Relaxed surfaces of PdSbO4 (Cmmm)

Miller indices refer to the conventional cell with roughly a = 6.5 Å, b = 6.8 Å, c = 3.1 Å. A slab's termination, or an adsorbate's site, needn't be the most stable one. Unless it was free, the lattice is the bulk crystal's, which may come from another functional.

A (010) slab (16 O, 4 Pd and 4 Sb atoms), relaxed in r2SCAN+rVV10:
24
Lattice="3.205 0 0 0 6.4787 0 0 0 26.7667" pbc="T T F"
O 0 3.239 7.171
Pd 0 0 8.337
O 1.602 1.253 8.326
Sb 1.602 3.239 8.323
O 1.602 5.225 8.326
O 0 3.239 9.68
O 0 0 10.569
O 1.602 1.976 11.725
Pd 0 3.239 11.685
O 1.602 4.503 11.725
Sb 1.602 0 11.771
O 0 0 13.072
O 0 3.239 13.694
O 1.602 1.264 15.042
Sb 1.602 3.239 14.995
O 1.602 5.215 15.042
Pd 0 0 15.082
O 0 3.239 16.197
O 0 0 17.087
Sb 1.602 0 18.444
O 1.602 1.986 18.441
Pd 0 3.239 18.43
O 1.602 4.493 18.441
O 0 0 19.596
